Relaxed structures from a DFT study of these cases:
- the reaction Ni* + CH3OH(g) → Ni(OCH3)* + H* (on O) at a top Ni atom (originally bonded to 5 O) on bare NiO(100)
- a top Ni atom (originally bonded to 5 O) carrying 1 OCH3 (the surface has 1 H on its O atoms) on bare NiO(100)

They can include metastable forms and reference structures, such as a clean host or a free molecule. Learned potentials proposed many of the starting structures, and made any amorphous part.

A slab (CH4Ni80O81), relaxed in r2SCAN+rVV10 with the first 64 atoms held:
166
Lattice="11.7531 0 0 2.9383 11.7208 0 0 0 27.5" pbc="T T F"
O 0 0.001 6
O 2.938 0.001 6
O 5.876 0.001 6
O 8.815 0.001 6
Ni 1.469 1.471 6.013
Ni 4.407 1.471 6.012
Ni 7.346 1.471 6.012
Ni 10.284 1.471 6.012
O 2.938 2.932 6
O 5.876 2.932 6
O 8.815 2.932 6
O 11.753 2.932 6
Ni 1.469 4.401 6.013
Ni 4.407 4.401 6.013
Ni 7.346 4.401 6.013
Ni 10.284 4.401 6.013
O 2.938 5.862 6
O 5.876 5.862 6
O 8.815 5.862 6
O 11.753 5.862 6
Ni 4.407 7.331 6.013
Ni 7.346 7.331 6.013
Ni 10.284 7.331 6.013
Ni 13.222 7.331 6.013
O 2.938 8.792 6
O 5.877 8.792 6
O 8.815 8.792 6
O 11.753 8.792 6
Ni 4.407 10.261 6.013
Ni 7.346 10.261 6.013
Ni 10.284 10.261 6.013
Ni 13.222 10.261 6.013
Ni 2.938 2.915 8.049
Ni 5.877 2.915 8.049
Ni 8.815 2.915 8.049
Ni 11.753 2.915 8.049
Ni 2.938 5.845 8.049
Ni 5.877 5.845 8.049
Ni 8.815 5.845 8.049
Ni 11.753 5.845 8.049
Ni 2.938 8.775 8.049
Ni 5.877 8.775 8.049
Ni 8.815 8.775 8.049
Ni 11.753 8.775 8.049
Ni 2.938 11.705 8.049
Ni 5.876 11.705 8.049
Ni 8.815 11.705 8.049
Ni 11.753 11.705 8.049
O 1.469 1.448 8.062
O 4.407 1.448 8.061
O 7.346 1.448 8.061
O 10.284 1.448 8.062
O 1.469 4.378 8.062
O 4.407 4.378 8.062
O 7.346 4.378 8.062
O 10.284 4.378 8.062
O 4.407 7.308 8.062
O 7.346 7.308 8.062
O 10.284 7.308 8.062
O 13.222 7.308 8.062
O 4.407 10.238 8.062
O 7.346 10.238 8.062
O 10.284 10.238 8.062
O 13.222 10.238 8.062
Ni 1.473 1.442 10.138
Ni 4.404 1.445 10.14
Ni 7.344 1.442 10.135
Ni 10.285 1.437 10.13
O 2.935 2.9 10.133
O 5.877 2.899 10.132
O 8.817 2.902 10.125
O 11.751 2.899 10.126
Ni 1.468 4.367 10.124
Ni 4.408 4.365 10.135
Ni 7.345 4.366 10.126
Ni 10.285 4.369 10.126
O 2.94 5.842 10.116
O 5.88 5.843 10.118
O 8.815 5.842 10.128
O 11.751 5.839 10.125
Ni 4.403 7.302 10.137
Ni 7.35 7.3 10.123
Ni 10.284 7.306 10.129
Ni 13.222 7.307 10.127
O 2.943 8.772 10.141
O 5.879 8.775 10.126
O 8.81 8.773 10.133
O 11.749 8.772 10.128
Ni 4.404 10.233 10.137
Ni 7.346 10.237 10.135
Ni 10.284 10.235 10.131
Ni 13.226 10.229 10.137
O 2.945 11.692 10.138
O 5.877 11.691 10.143
O 8.809 11.694 10.139
O 11.754 11.694 10.132
O 1.472 1.428 12.212
O 4.403 1.43 12.216
O 7.339 1.437 12.204
O 10.285 1.425 12.198
Ni 2.949 2.918 12.237
Ni 5.865 2.917 12.235
Ni 8.817 2.893 12.206
Ni 11.753 2.891 12.207
O 1.451 4.352 12.173
O 4.409 4.35 12.189
O 7.366 4.356 12.178
O 10.284 4.362 12.188
Ni 2.944 5.82 12.167
Ni 5.867 5.817 12.181
Ni 8.818 5.825 12.197
Ni 11.752 5.829 12.202
O 4.431 7.326 12.233
O 7.337 7.333 12.202
O 10.277 7.305 12.195
O 13.207 7.311 12.182
Ni 5.867 8.735 12.154
Ni 8.816 8.767 12.219
Ni 11.752 8.766 12.209
O 4.438 10.195 12.245
O 7.313 10.197 12.24
O 10.279 10.235 12.204
O 13.233 10.223 12.21
Ni 2.942 11.685 12.215
Ni 5.876 11.692 12.235
Ni 8.811 11.698 12.215
Ni 11.753 11.69 12.216
Ni 2.95 8.738 12.254
O 2.818 5.801 14.112
O 5.983 5.818 14.138
Ni 10.281 1.416 14.249
Ni 1.455 4.337 14.227
Ni 7.35 4.334 14.232
Ni 10.289 4.337 14.239
O 8.844 5.81 14.239
O 11.732 5.813 14.245
Ni 7.405 7.219 14.234
Ni 10.294 7.276 14.244
Ni 13.202 7.273 14.231
Ni 1.476 1.435 14.263
Ni 7.345 1.433 14.256
Ni 4.407 1.468 14.267
O 2.934 2.895 14.293
O 5.882 2.895 14.287
O 8.823 2.882 14.257
O 11.745 2.875 14.259
O 2.944 8.744 14.312
O 11.743 8.75 14.263
O 8.801 8.755 14.279
Ni 4.352 10.237 14.282
Ni 10.294 10.214 14.252
Ni 13.216 10.198 14.26
Ni 7.395 10.271 14.278
O 2.937 11.679 14.262
O 5.877 11.661 14.292
O 8.821 11.691 14.262
O 11.753 11.677 14.266
Ni 4.409 4.48 14.481
Ni 4.346 7.061 14.471
O 5.888 8.739 14.688
H 5.884 8.688 15.654
O 4.438 5.818 16.102
H 2.397 5.738 16.563
C 3.398 5.792 17.035
H 3.49 4.92 17.697
H 3.407 6.691 17.668

A slab (CH4Ni80O81), relaxed in r2SCAN+rVV10 with the first 64 atoms held:
166
Lattice="11.7531 0 0 2.9383 11.7208 0 0 0 27.5" pbc="T T F"
O 0 0.001 6
O 2.938 0.001 6
O 5.876 0.001 6
O 8.815 0.001 6
Ni 1.469 1.471 6.013
Ni 4.407 1.471 6.012
Ni 7.346 1.471 6.012
Ni 10.284 1.471 6.012
O 2.938 2.932 6
O 5.876 2.932 6
O 8.815 2.932 6
O 11.753 2.932 6
Ni 1.469 4.401 6.013
Ni 4.407 4.401 6.013
Ni 7.346 4.401 6.013
Ni 10.284 4.401 6.013
O 2.938 5.862 6
O 5.876 5.862 6
O 8.815 5.862 6
O 11.753 5.862 6
Ni 4.407 7.331 6.013
Ni 7.346 7.331 6.013
Ni 10.284 7.331 6.013
Ni 13.222 7.331 6.013
O 2.938 8.792 6
O 5.877 8.792 6
O 8.815 8.792 6
O 11.753 8.792 6
Ni 4.407 10.261 6.013
Ni 7.346 10.261 6.013
Ni 10.284 10.261 6.013
Ni 13.222 10.261 6.013
Ni 2.938 2.915 8.049
Ni 5.877 2.915 8.049
Ni 8.815 2.915 8.049
Ni 11.753 2.915 8.049
Ni 2.938 5.845 8.049
Ni 5.877 5.845 8.049
Ni 8.815 5.845 8.049
Ni 11.753 5.845 8.049
Ni 2.938 8.775 8.049
Ni 5.877 8.775 8.049
Ni 8.815 8.775 8.049
Ni 11.753 8.775 8.049
Ni 2.938 11.705 8.049
Ni 5.876 11.705 8.049
Ni 8.815 11.705 8.049
Ni 11.753 11.705 8.049
O 1.469 1.448 8.062
O 4.407 1.448 8.061
O 7.346 1.448 8.061
O 10.284 1.448 8.062
O 1.469 4.378 8.062
O 4.407 4.378 8.062
O 7.346 4.378 8.062
O 10.284 4.378 8.062
O 4.407 7.308 8.062
O 7.346 7.308 8.062
O 10.284 7.308 8.062
O 13.222 7.308 8.062
O 4.407 10.238 8.062
O 7.346 10.238 8.062
O 10.284 10.238 8.062
O 13.222 10.238 8.062
Ni 1.468 1.436 10.134
Ni 4.41 1.44 10.136
Ni 7.344 1.444 10.137
Ni 10.285 1.438 10.132
O 2.936 2.901 10.125
O 5.874 2.901 10.138
O 8.821 2.9 10.128
O 11.759 2.9 10.132
Ni 1.465 4.373 10.124
Ni 4.412 4.372 10.137
Ni 7.347 4.366 10.127
Ni 10.283 4.368 10.128
O 2.934 5.831 10.118
O 5.874 5.833 10.115
O 8.815 5.835 10.124
O 11.752 5.832 10.127
Ni 4.407 7.308 10.136
Ni 7.346 7.306 10.125
Ni 10.283 7.305 10.126
Ni 13.224 7.307 10.126
O 2.939 8.774 10.135
O 5.881 8.772 10.135
O 8.818 8.774 10.126
O 11.753 8.771 10.126
Ni 4.409 10.227 10.139
Ni 7.342 10.231 10.136
Ni 10.283 10.236 10.129
Ni 13.225 10.23 10.135
O 2.943 11.7 10.139
O 5.874 11.702 10.14
O 8.806 11.703 10.138
O 11.752 11.698 10.133
O 7.337 1.435 12.208
O 10.292 1.427 12.205
O 1.5 1.463 12.235
O 4.376 1.462 12.238
Ni 2.949 2.91 12.156
Ni 5.868 2.918 12.248
Ni 8.816 2.892 12.209
Ni 11.752 2.891 12.219
O 1.478 4.325 12.203
O 4.383 4.324 12.228
O 7.364 4.351 12.179
O 10.292 4.358 12.194
Ni 2.948 5.831 12.183
Ni 5.871 5.829 12.169
Ni 8.815 5.829 12.202
Ni 11.75 5.831 12.195
O 4.406 7.3 12.194
O 7.362 7.31 12.177
O 10.283 7.299 12.188
O 13.204 7.303 12.181
Ni 2.951 8.738 12.24
Ni 5.865 8.739 12.239
Ni 8.815 8.766 12.207
Ni 11.751 8.764 12.206
O 4.41 10.229 12.216
O 7.342 10.233 12.21
O 10.282 10.234 12.198
O 13.229 10.225 12.206
Ni 2.941 11.679 12.216
Ni 5.877 11.683 12.23
Ni 8.811 11.693 12.216
Ni 11.753 11.688 12.217
O 2.829 5.808 14.141
O 5.995 5.829 14.113
Ni 7.356 4.349 14.232
Ni 10.27 4.344 14.243
Ni 1.406 4.403 14.241
O 8.834 5.815 14.244
O 11.723 5.818 14.238
Ni 7.36 7.282 14.232
Ni 10.277 7.283 14.239
Ni 13.212 7.288 14.231
Ni 10.286 10.205 14.248
Ni 1.42 1.353 14.268
Ni 4.463 1.39 14.274
Ni 7.351 1.425 14.26
Ni 10.272 1.407 14.253
O 5.872 2.885 14.301
O 8.824 2.879 14.262
O 11.768 2.873 14.279
O 2.934 8.734 14.295
O 5.883 8.743 14.289
O 11.744 8.746 14.258
O 8.821 8.754 14.259
Ni 4.408 10.158 14.265
Ni 7.34 10.19 14.26
Ni 13.222 10.188 14.256
O 2.932 11.659 14.263
O 5.876 11.694 14.287
O 8.816 11.671 14.262
O 11.753 11.672 14.266
Ni 4.467 4.582 14.487
Ni 4.416 7.167 14.47
O 2.933 2.897 14.693
H 2.924 2.904 15.661
O 4.499 5.853 16.101
H 2.469 5.759 16.597
C 3.48 5.813 17.05
H 3.589 4.941 17.714
H 3.495 6.708 17.687

A slab (CH4Ni80O81), relaxed in r2SCAN+rVV10 with the first 64 atoms held:
166
Lattice="11.7531 0 0 2.9383 11.7208 0 0 0 27.5" pbc="T T F"
O 0 0.001 6
O 2.938 0.001 6
O 5.876 0.001 6
O 8.815 0.001 6
Ni 1.469 1.471 6.013
Ni 4.407 1.471 6.012
Ni 7.346 1.471 6.012
Ni 10.284 1.471 6.012
O 2.938 2.932 6
O 5.876 2.932 6
O 8.815 2.932 6
O 11.753 2.932 6
Ni 1.469 4.401 6.013
Ni 4.407 4.401 6.013
Ni 7.346 4.401 6.013
Ni 10.284 4.401 6.013
O 2.938 5.862 6
O 5.876 5.862 6
O 8.815 5.862 6
O 11.753 5.862 6
Ni 4.407 7.331 6.013
Ni 7.346 7.331 6.013
Ni 10.284 7.331 6.013
Ni 13.222 7.331 6.013
O 2.938 8.792 6
O 5.877 8.792 6
O 8.815 8.792 6
O 11.753 8.792 6
Ni 4.407 10.261 6.013
Ni 7.346 10.261 6.013
Ni 10.284 10.261 6.013
Ni 13.222 10.261 6.013
Ni 2.938 2.915 8.049
Ni 5.877 2.915 8.049
Ni 8.815 2.915 8.049
Ni 11.753 2.915 8.049
Ni 2.938 5.845 8.049
Ni 5.877 5.845 8.049
Ni 8.815 5.845 8.049
Ni 11.753 5.845 8.049
Ni 2.938 8.775 8.049
Ni 5.877 8.775 8.049
Ni 8.815 8.775 8.049
Ni 11.753 8.775 8.049
Ni 2.938 11.705 8.049
Ni 5.876 11.705 8.049
Ni 8.815 11.705 8.049
Ni 11.753 11.705 8.049
O 1.469 1.448 8.062
O 4.407 1.448 8.061
O 7.346 1.448 8.061
O 10.284 1.448 8.062
O 1.469 4.378 8.062
O 4.407 4.378 8.062
O 7.346 4.378 8.062
O 10.284 4.378 8.062
O 4.407 7.308 8.062
O 7.346 7.308 8.062
O 10.284 7.308 8.062
O 13.222 7.308 8.062
O 4.407 10.238 8.062
O 7.346 10.238 8.062
O 10.284 10.238 8.062
O 13.222 10.238 8.062
Ni 1.471 1.443 10.137
Ni 4.402 1.44 10.136
Ni 7.347 1.437 10.134
Ni 10.286 1.438 10.131
O 2.943 2.901 10.138
O 5.88 2.901 10.126
O 8.811 2.901 10.132
O 11.75 2.9 10.127
Ni 1.468 4.366 10.126
Ni 4.403 4.373 10.136
Ni 7.349 4.372 10.124
Ni 10.285 4.368 10.128
O 2.938 5.834 10.114
O 5.88 5.83 10.118
O 8.814 5.833 10.127
O 11.75 5.836 10.124
Ni 4.409 7.309 10.135
Ni 7.344 7.307 10.127
Ni 10.284 7.304 10.126
Ni 13.222 7.306 10.125
O 2.936 8.772 10.134
O 5.88 8.773 10.134
O 8.816 8.772 10.128
O 11.749 8.774 10.127
Ni 4.408 10.228 10.138
Ni 7.343 10.231 10.137
Ni 10.281 10.234 10.131
Ni 13.227 10.23 10.135
O 2.941 11.696 10.134
O 5.88 11.701 10.138
O 8.812 11.705 10.139
O 11.749 11.701 10.138
O 1.477 1.435 12.21
O 10.281 1.429 12.205
O 4.433 1.462 12.239
O 7.313 1.463 12.236
Ni 2.947 2.918 12.248
Ni 5.864 2.911 12.156
Ni 8.818 2.891 12.218
Ni 11.753 2.891 12.208
O 1.452 4.348 12.177
O 4.431 4.327 12.228
O 7.339 4.325 12.203
O 10.279 4.359 12.193
Ni 2.944 5.83 12.166
Ni 5.867 5.832 12.184
Ni 8.818 5.831 12.196
Ni 11.752 5.829 12.201
O 4.409 7.301 12.19
O 7.363 7.303 12.182
O 10.281 7.302 12.189
O 13.205 7.307 12.176
Ni 2.952 8.737 12.239
Ni 5.864 8.739 12.239
Ni 8.814 8.764 12.209
Ni 11.752 8.765 12.206
O 4.411 10.226 12.211
O 7.342 10.23 12.211
O 10.281 10.24 12.204
O 13.226 10.225 12.206
Ni 2.944 11.682 12.22
Ni 5.874 11.686 12.22
Ni 8.808 11.689 12.228
Ni 11.756 11.685 12.213
O 2.817 5.826 14.111
O 5.983 5.81 14.142
Ni 1.454 4.345 14.227
Ni 10.296 4.344 14.242
Ni 7.405 4.405 14.239
O 8.844 5.82 14.238
O 11.733 5.814 14.244
Ni 7.351 7.288 14.235
Ni 10.289 7.281 14.239
Ni 13.205 7.283 14.228
Ni 1.464 1.417 14.262
Ni 4.349 1.389 14.275
Ni 7.395 1.361 14.269
Ni 10.3 1.406 14.253
O 2.943 2.886 14.305
O 8.803 2.877 14.278
O 11.745 2.878 14.263
O 2.936 8.732 14.292
O 5.881 8.739 14.291
O 8.821 8.752 14.263
O 11.746 8.752 14.259
Ni 4.405 10.169 14.262
Ni 7.338 10.19 14.261
Ni 10.283 10.195 14.251
Ni 13.237 10.188 14.256
O 2.943 11.668 14.269
O 5.871 11.667 14.266
O 8.81 11.694 14.286
O 11.764 11.665 14.261
Ni 4.344 4.584 14.481
Ni 4.41 7.166 14.473
O 5.888 2.888 14.685
H 5.877 2.928 15.652
O 4.435 5.841 16.103
H 2.396 5.953 16.56
C 3.394 5.879 17.034
H 3.386 4.976 17.661
H 3.501 6.745 17.701
